Relaxed structures: KLiSnN2

The amount of In in KLiSnN2 was varied, by putting it in place of one Sn atom in cells of 30 and 20 atoms. In each cell the atoms and the lattice relaxed.

KLiSnN2 (P-4m2), relaxed in r2SCAN (VASP):
{"group": "P-4m2", "cell": {"a": 3.701, "c": 6.256}, "sites": [["K", "1a", 0, 0, 0], ["Li", "1d", 0, 0, 0.5], ["N", "2g", 0, 0.5, 0.659], ["Sn", "1c", 0.5, 0.5, 0.5]]}

KLiSnN2 (P-4m2), relaxed in WC (GPAW):
{"group": "P-4m2", "cell": {"a": 3.703, "c": 6.212}, "sites": [["K", "1a", 0, 0, 0], ["Li", "1d", 0, 0, 0.5], ["N", "2g", 0, 0.5, 0.6616], ["Sn", "1c", 0.5, 0.5, 0.5]]}

In substituting for Sn in KLiSnN2 (P-4m2), 16.7% In, spin-polarized, relaxed in r2SCAN (VASP):
30
Lattice="-3.7257 -3.726 -6.2324 3.7257 3.726 -6.2324 7.4499 -3.7245 0" pbc="T T T"
N 5.574 -3.728 -10.343
N 1.854 -0.059 -10.342
Li 7.441 -3.71 -9.353
Sn 5.561 -1.857 -9.357
Li 3.718 0.006 -9.354
Li 3.73 -3.725 -9.34
Sn 1.852 -1.876 -9.339
In 1.863 1.863 -9.345
N -0.013 -1.866 -8.354
N 3.715 -1.865 -8.358
N 7.383 -1.858 -8.357
K -0.015 -3.726 -6.228
K 3.739 -3.725 -6.228
K 0.005 0.003 -6.234
K 3.741 0 -6.235
K 7.434 0.002 -6.235
K 11.171 -0.002 -6.234
N 1.862 -3.725 -4.123
N 5.596 -3.666 -4.109
N 1.876 0.003 -4.11
N 5.588 0.001 -4.087
Li 3.732 -3.73 -3.121
Sn 1.889 -1.867 -3.125
Sn 5.598 -1.849 -3.107
Li 0.009 -0.015 -3.121
Li 3.72 0.001 -3.108
Sn 1.863 1.863 -3.122
N 0.067 -1.867 -2.124
N 3.735 -1.86 -2.125
N 7.463 -1.859 -2.122

In substituting for Sn in KLiSnN2 (P-4m2), 16.7% In, spin-polarized, relaxed in PBEsol (VASP):
30
Lattice="-3.7198 -3.7202 -6.1979 3.7198 3.7202 -6.1979 7.4382 -3.7188 0" pbc="T T T"
N 5.564 -3.721 -10.295
N 1.853 -0.057 -10.307
Li 3.716 -3.719 -9.291
Li 7.438 -3.704 -9.299
Sn 1.849 -1.868 -9.302
Sn 5.554 -1.855 -9.289
Li 3.704 0.013 -9.302
N -0.01 -1.864 -8.295
N 3.702 -1.862 -8.296
N 7.372 -1.857 -8.292
K -0.01 -3.72 -6.194
K 3.728 -3.719 -6.194
K 7.441 -3.715 -6.199
K 3.731 0 -6.202
K 7.427 0.001 -6.202
K 3.717 3.716 -6.199
N 1.859 -3.719 -4.105
N 5.585 -3.662 -4.109
N 1.874 0.002 -4.097
N 5.579 0.001 -4.087
Li 3.734 -3.732 -3.104
In -1.86 -1.86 -3.098
Sn 1.884 -1.864 -3.091
Sn 5.589 -1.851 -3.104
Li 0 -0.014 -3.101
Li 3.722 0 -3.094
Sn 1.86 1.86 -3.1
N 0.067 -1.862 -2.094
N 3.736 -1.857 -2.098
N 7.448 -1.855 -2.097

In substituting for Sn in KLiSnN2 (P-4m2), 25% In, relaxed in r2SCAN (VASP):
{"group": "I-4m2", "cell": {"a": 7.479, "c": 12.432}, "sites": [["In", "2c", 0, 0.5, 0.25], ["K", "8g", 0.248, 0.248, 0], ["Li", "8h", 0.2494, 0.2506, 0.25], ["N", "8i", 0, 0.2425, 0.1717], ["N", "8i", 0, 0.2519, 0.6698], ["Sn", "2d", 0, 0.5, 0.75], ["Sn", "4e", 0, 0, 0.2514]]}

In substituting for Sn in KLiSnN2 (P-4m2), 25% In, relaxed in PBEsol (VASP):
{"group": "I-4m2", "cell": {"a": 7.466, "c": 12.362}, "sites": [["In", "2c", 0, 0.5, 0.25], ["K", "8g", 0.2483, 0.2483, 0], ["Li", "8h", 0.2491, 0.2509, 0.25], ["N", "8i", 0, 0.2429, 0.1703], ["N", "8i", 0, 0.2517, 0.6687], ["Sn", "2d", 0, 0.5, 0.75], ["Sn", "4e", 0, 0, 0.2506]]}

In substituting for Sn in KLiSnN2 (P-4m2), 25% In, relaxed in WC (GPAW):
{"group": "I-4m2", "cell": {"a": 7.477, "c": 12.354}, "sites": [["In", "2c", 0, 0.5, 0.25], ["K", "8g", 0.2484, 0.2484, 0], ["Li", "8h", 0.249, 0.251, 0.25], ["N", "8i", 0, 0.2428, 0.1701], ["N", "8i", 0, 0.2517, 0.6687], ["Sn", "2d", 0, 0.5, 0.75], ["Sn", "4e", 0, 0, 0.2505]]}
